Relaxed crystal structures

Li2MgS2 (P42/mcm), relaxed in r2SCAN:
{"group": "P4_2/mcm", "cell": {"a": 5.85, "c": 5.944}, "sites": [["Li", "4e", 0, 0.5, 0.25], ["Mg", "2b", 0, 0, 0.25], ["S", "4i", 0.232, 0.232, 0]]}

Li2MgS2 (P3m1), relaxed in r2SCAN:
{"group": "P3m1", "cell": {"a": 4.015, "c": 6.345}, "sites": [["Li", "1a", 0, 0, 0.01], ["S", "1b", "1/3", "2/3", 0.1983], ["S", "1c", "2/3", "1/3", 0.7029], ["Mg", "1b", "1/3", "2/3", 0.5856], ["Li", "1c", "2/3", "1/3", 0.2862]]}

Li2MgS2 (P-3m1), relaxed in r2SCAN:
{"group": "P-3m1", "cell": {"a": 3.84, "c": 12.576}, "sites": [["S", "1a", 0, 0, 0], ["S", "1b", 0, 0, 0.5], ["Mg", "2d", "1/3", "2/3", 0.1173], ["S", "2d", "2/3", "1/3", 0.2333], ["Li", "2d", "2/3", "1/3", 0.4315], ["Li", "2c", 0, 0, 0.302]]}

Li2MgS2 (Pna21), relaxed in r2SCAN:
{"group": "Pna2_1", "cell": {"a": 6.776, "b": 8.401, "c": 6.312}, "sites": [["Mg", "4a", 0.0692, 0.1316, 0], ["Li", "4a", 0.3966, 0.0919, 0.4359], ["S", "4a", 0.4113, 0.1343, 0.8502], ["S", "4a", 0.0517, 0.1311, 0.3849], ["Li", "4a", 0.7304, 0.1821, 0.6229]]}

Li2MgS2 (P42/nmc), relaxed in r2SCAN:
{"group": "P4_2/nmc", "origin": 1, "cell": {"a": 3.974, "c": 11.608}, "sites": [["Mg", "2a", 0, 0, 0], ["S", "4d", 0, 0.5, 0.128], ["Li", "4c", 0, 0, 0.2648]]}

Li2MgS2 (Cm), relaxed in r2SCAN:
{"group": "Cm", "cell": {"a": 6.753, "b": 11.723, "c": 6.28, "beta": 89.88}, "sites": [["Li", "2a", 0, 0, 0.01], ["Mg", "4b", 0.0152, 0.3295, 0.0046], ["S", "2a", 0.3512, 0, 0.2364], ["S", "4b", 0.8413, 0.1701, 0.2272], ["S", "2a", 0.6718, 0, 0.7607], ["S", "4b", 0.1843, 0.1703, 0.7562], ["Mg", "2a", 0.341, 0, 0.6281], ["Li", "4b", 0.8478, 0.1648, 0.6251], ["Li", "2a", 0.6909, 0, 0.3521], ["Li", "4b", 0.1718, 0.1695, 0.3522]]}

Li2MgS2 (P42/nmc), relaxed in HSE06:
{"group": "P4_2/nmc", "origin": 1, "cell": {"a": 3.972, "c": 11.598}, "sites": [["Mg", "2a", 0, 0, 0], ["S", "4d", 0, 0.5, 0.1282], ["Li", "4c", 0, 0, 0.265]]}

Li2MgS2 (Pmn21), relaxed in HSE06:
{"group": "Pmn2_1", "cell": {"a": 4.002, "b": 8.096, "c": 5.748}, "sites": [["Li", "2a", 0, 0.1053, 0], ["Li", "2a", 0, 0.1491, 0.4976], ["Mg", "2a", 0, 0.6103, 0.5351], ["S", "2a", 0, 0.3706, 0.7906], ["S", "2a", 0, 0.8794, 0.7363]]}

Li2MgS2 (Pmn21), relaxed in r2SCAN:
{"group": "Pmn2_1", "cell": {"a": 4.011, "b": 16.135, "c": 5.705}, "sites": [["Li", "2a", 0, 0.0633, 0.9836], ["Li", "2a", 0, 0.0606, 0.4801], ["Li", "2a", 0, 0.821, -0.005], ["Li", "2a", 0, 0.8017, 0.497], ["Mg", "2a", 0, 0.3202, 0.5325], ["Mg", "2a", 0, 0.5635, 0.543], ["S", "2a", 0, 0.1854, 0.7353], ["S", "2a", 0, 0.4398, 0.7946], ["S", "2a", 0, 0.6881, 0.7864], ["S", "2a", 0, 0.9375, 0.7315]]}
